Relaxed structures: Fm-3m BaF2(111) on F-43m AlSb(111)A

4 cells of BaF2(111) on 4 of AlSb(111)A, with [01-1] along [10-1]; the film is strained by +0.2% and +0.2% in the plane and +0.0% along its normal. The learned potential PET-MAD placed the film on the substrate, for up to three pairs of terminations. DFT then relaxed up to 6 Å on each side of the interface, with the rest of the substrate held and the rest of the film rigid, and the same atoms of each slab alone.

The interface (28 Al, 24 Ba, 48 F and 28 Sb atoms), relaxed in r2SCAN+rVV10:
128
Lattice="8.7189 0 0 -4.3594 7.5508 0 0 0 57.6" pbc="T T F"
Al 0.002 5.039 6.714
Sb 4.36 2.517 7.45
Sb 0.002 2.628 7.825
Sb -2.088 6.24 7.828
Sb 2.092 6.245 7.824
Al 0.003 0.008 8.383
Al 4.361 0.185 8.705
Al 2.34 3.688 8.7
Al 6.38 3.685 8.7
Sb 0.001 0 11.157
Sb 6.532 3.77 11.35
Sb 4.36 0.008 11.354
Sb 2.188 3.77 11.35
Al 2.18 1.258 12.177
Al 6.539 1.258 12.177
Al 0 5.034 12.177
Al 4.359 5.034 12.177
Sb 2.18 1.258 14.846
Sb 6.539 1.258 14.846
Sb 0 5.034 14.846
Sb 4.359 5.034 14.846
Al 0 2.517 15.736
Al 4.359 2.517 15.736
Al -2.18 6.292 15.736
Al 2.18 6.292 15.736
Sb 0 2.517 18.406
Sb 4.359 2.517 18.406
Sb -2.18 6.292 18.406
Sb 2.18 6.292 18.406
Al 0 0 19.296
Al 4.359 0 19.296
Al -2.18 3.775 19.296
Al 2.18 3.775 19.296
Sb 0 0 21.965
Sb 4.359 0 21.965
Sb -2.18 3.775 21.965
Sb 2.18 3.775 21.965
Al 2.18 1.258 22.855
Al 6.539 1.258 22.855
Al 0 5.034 22.855
Al 4.359 5.034 22.855
Sb 6.558 1.245 25.513
Sb 2.155 1.251 25.513
Sb 4.352 5.056 25.513
Sb -0.013 5.039 25.562
Al 4.357 2.516 26.291
Al -0.005 2.512 26.46
Al -2.204 6.304 26.469
Al 2.18 6.295 26.46
Sb 4.367 2.508 28.955
Sb 0.002 2.257 29.131
Sb -2.458 6.449 29.142
Sb 2.402 6.414 29.132
Al 2.078 3.83 29.509
Al -2.072 3.854 29.504
Al -0.018 7.411 29.504
F 4.348 0.012 31.338
F 2.19 3.764 31.343
F 6.518 3.771 31.337
Ba 6.606 1.214 32.24
Ba 2.102 1.214 32.253
Ba -0.005 5.031 32.273
Ba 4.354 5.115 32.253
F 4.353 7.549 32.82
F 4.356 2.513 33.074
F -0.006 2.664 33.122
F -2.055 6.215 33.125
F 2.045 6.216 33.122
F 2.196 1.266 34.871
F 6.514 1.266 34.864
F -0.004 5.03 34.912
F 4.355 5.007 34.871
Ba -0.005 2.5 35.766
Ba 4.356 2.513 35.764
Ba -2.195 6.295 35.768
Ba 2.186 6.296 35.766
F 2.175 3.771 36.662
F 6.535 3.771 36.662
F -0.004 7.547 36.662
F 4.355 7.547 36.662
F -0.004 2.513 38.438
F 4.355 2.513 38.438
F -2.184 6.288 38.438
F 2.175 6.288 38.438
Ba 2.175 3.771 39.326
Ba 6.535 3.771 39.326
Ba -0.004 7.547 39.326
Ba 4.355 7.547 39.326
F 2.175 1.254 40.214
F 6.535 1.254 40.214
F -0.004 5.03 40.214
F 4.355 5.03 40.214
F 2.175 3.771 41.99
F 6.535 3.771 41.99
F -0.004 7.547 41.99
F 4.355 7.547 41.99
Ba 2.175 1.254 42.879
Ba 6.535 1.254 42.879
Ba -0.004 5.03 42.879
Ba 4.355 5.03 42.879
F -0.004 2.513 43.767
F 4.355 2.513 43.767
F -2.184 6.288 43.767
F 2.175 6.288 43.767
F 2.175 1.254 45.543
F 6.535 1.254 45.543
F -0.004 5.03 45.543
F 4.355 5.03 45.543
Ba -0.006 2.509 46.442
Ba 4.353 2.509 46.442
Ba -2.186 6.284 46.442
Ba 2.174 6.284 46.442
F 2.174 3.773 47.348
F 6.534 3.773 47.348
F -0.005 7.548 47.348
F 4.354 7.548 47.348
F -0.001 2.51 49.087
F 4.358 2.51 49.087
F -2.181 6.286 49.087
F 2.178 6.286 49.087
Ba 2.179 3.766 49.991
Ba 6.538 3.766 49.991
Ba -0.001 7.541 49.991
Ba 4.358 7.541 49.991
F 2.177 1.254 50.811
F 6.537 1.254 50.811
F -0.003 5.029 50.811
F 4.357 5.029 50.811

The strained slab of Fm-3m BaF2(111) alone (24 Ba and 48 F atoms), relaxed in r2SCAN+rVV10:
72
Lattice="8.7189 0 0 -4.3594 7.5508 0 0 0 33.6" pbc="T T F"
F 2.182 3.762 7.094
F 6.543 3.764 7.092
F 0.002 7.538 7.094
F 4.363 7.538 7.096
Ba 2.178 1.243 7.912
Ba 6.538 1.244 7.914
Ba 0 5.019 7.914
Ba 4.359 5.019 7.914
F 0.003 2.503 8.817
F 4.359 2.502 8.816
F -2.177 6.278 8.817
F 2.181 6.277 8.818
F 2.183 1.249 10.553
F 6.542 1.248 10.555
F 0.004 5.024 10.555
F 4.362 5.024 10.555
Ba 0.001 2.504 11.461
Ba 4.36 2.505 11.463
Ba -2.178 6.28 11.461
Ba 2.181 6.28 11.461
F 2.182 3.764 12.359
F 6.542 3.764 12.359
F 0.002 7.539 12.359
F 4.362 7.539 12.359
F 0.002 2.505 14.135
F 4.362 2.505 14.135
F -2.177 6.281 14.135
F 2.182 6.281 14.135
Ba 2.182 3.764 15.024
Ba 6.542 3.764 15.024
Ba 0.002 7.539 15.024
Ba 4.362 7.539 15.024
F 2.182 1.247 15.912
F 6.542 1.247 15.912
F 0.002 5.022 15.912
F 4.362 5.022 15.912
F 2.182 3.764 17.688
F 6.542 3.764 17.688
F 0.002 7.539 17.688
F 4.362 7.539 17.688
Ba 2.182 1.247 18.576
Ba 6.542 1.247 18.576
Ba 0.002 5.022 18.576
Ba 4.362 5.022 18.576
F 0.002 2.505 19.464
F 4.362 2.505 19.464
F -2.177 6.281 19.464
F 2.182 6.281 19.464
F 2.182 1.247 21.24
F 6.542 1.247 21.24
F 0.002 5.022 21.24
F 4.362 5.022 21.24
Ba 0.001 2.501 22.139
Ba 4.36 2.501 22.139
Ba -2.179 6.277 22.139
Ba 2.18 6.277 22.139
F 2.181 3.765 23.046
F 6.54 3.765 23.046
F 0.001 7.541 23.046
F 4.361 7.541 23.046
F 0.005 2.503 24.784
F 4.365 2.503 24.784
F -2.174 6.278 24.784
F 2.185 6.278 24.784
Ba 2.185 3.758 25.688
Ba 6.545 3.758 25.688
Ba 0.006 7.534 25.688
Ba 4.365 7.534 25.688
F 2.184 1.246 26.508
F 6.543 1.246 26.508
F 0.004 5.022 26.508
F 4.364 5.022 26.508

The interface (28 Al, 24 Ba, 48 F and 28 Sb atoms), relaxed in r2SCAN+rVV10:
128
Lattice="8.7189 0 0 -4.3594 7.5508 0 0 0 60.48" pbc="T T F"
Sb 4.359 2.458 7.25
Sb -2.126 6.327 7.255
Sb 2.126 6.329 7.257
Al 4.357 0.007 8.418
Al 2.756 4.11 8.489
Al 5.966 4.109 8.491
Al 4.362 6.901 8.491
Sb 0.003 0.021 11.08
Sb 4.361 0.006 11.097
Sb -2.167 3.775 11.081
Sb 2.175 3.778 11.081
Al 2.193 1.262 11.967
Al 6.529 1.259 11.967
Al 4.364 5.043 11.977
Al 0.002 5.053 11.967
Sb 2.18 1.258 14.646
Sb 6.539 1.258 14.646
Sb 0 5.034 14.646
Sb 4.359 5.034 14.646
Al 0 2.517 15.536
Al 4.359 2.517 15.536
Al -2.18 6.292 15.536
Al 2.18 6.292 15.536
Sb 0 2.517 18.206
Sb 4.359 2.517 18.206
Sb -2.18 6.292 18.206
Sb 2.18 6.292 18.206
Al 0 0 19.095
Al 4.359 0 19.095
Al -2.18 3.775 19.095
Al 2.18 3.775 19.095
Sb 0 0 21.765
Sb 4.359 0 21.765
Sb -2.18 3.775 21.765
Sb 2.18 3.775 21.765
Al 2.18 1.258 22.655
Al 6.539 1.258 22.655
Al 0 5.034 22.655
Al 4.359 5.034 22.655
Sb 2.18 1.258 25.325
Sb 6.539 1.258 25.325
Sb 0 5.034 25.325
Sb 4.359 5.034 25.325
Al -0.001 2.5 26.125
Al -2.196 6.301 26.124
Al 2.193 6.301 26.132
Al 4.359 2.513 26.483
Sb 0 2.518 28.76
Sb -2.121 6.231 28.756
Sb 2.153 6.247 28.77
Al 4.379 7.51 28.958
Sb 4.359 2.488 29.437
Al -1.945 3.867 29.992
Al 1.943 3.878 29.988
Al 0.01 7.249 30.005
Sb 0.005 4.982 31.692
F 4.414 2.359 33.727
F 0.054 2.305 33.814
F -2.183 6.17 33.841
F 2.287 6.167 33.83
Ba 2.23 3.62 34.617
Ba 6.595 3.619 34.622
Ba 0.054 7.394 34.631
Ba 4.412 7.397 34.676
F 2.256 1.118 35.543
F 6.571 1.117 35.545
F 4.413 4.847 35.541
F 0.055 4.874 35.543
F 2.234 3.612 37.262
F 6.598 3.612 37.265
F 0.057 7.384 37.269
F 4.416 7.386 37.289
Ba 2.24 1.096 38.183
Ba 6.592 1.096 38.185
Ba 0.057 4.868 38.18
Ba 4.416 4.863 38.181
F 0.057 2.351 39.074
F 4.417 2.351 39.074
F -2.123 6.127 39.074
F 2.237 6.127 39.074
F 2.237 1.093 40.85
F 6.596 1.093 40.85
F 0.057 4.868 40.85
F 4.416 4.868 40.85
Ba 0.057 2.351 41.738
Ba 4.417 2.351 41.738
Ba -2.123 6.127 41.738
Ba 2.237 6.127 41.738
F 2.237 3.61 42.626
F 6.596 3.61 42.626
F 0.057 7.385 42.626
F 4.416 7.385 42.626
F 0.057 2.351 44.402
F 4.417 2.351 44.402
F -2.123 6.127 44.402
F 2.237 6.127 44.402
Ba 2.237 3.61 45.291
Ba 6.596 3.61 45.291
Ba 0.057 7.385 45.291
Ba 4.416 7.385 45.291
F 2.237 1.093 46.179
F 6.596 1.093 46.179
F 0.057 4.868 46.179
F 4.416 4.868 46.179
F 2.237 3.61 47.955
F 6.596 3.61 47.955
F 0.057 7.385 47.955
F 4.416 7.385 47.955
Ba 2.235 1.089 48.854
Ba 6.594 1.089 48.854
Ba 0.055 4.864 48.854
Ba 4.415 4.864 48.854
F 0.056 2.353 49.76
F 4.415 2.353 49.76
F -2.124 6.128 49.76
F 2.236 6.128 49.76
F 2.24 1.09 51.499
F 6.599 1.09 51.499
F 0.06 4.866 51.499
F 4.419 4.866 51.499
Ba 0.06 2.346 52.402
Ba 4.42 2.346 52.402
Ba -2.119 6.122 52.402
Ba 2.24 6.122 52.402
F 2.238 3.61 53.223
F 6.598 3.61 53.223
F 0.059 7.385 53.223
F 4.418 7.385 53.223
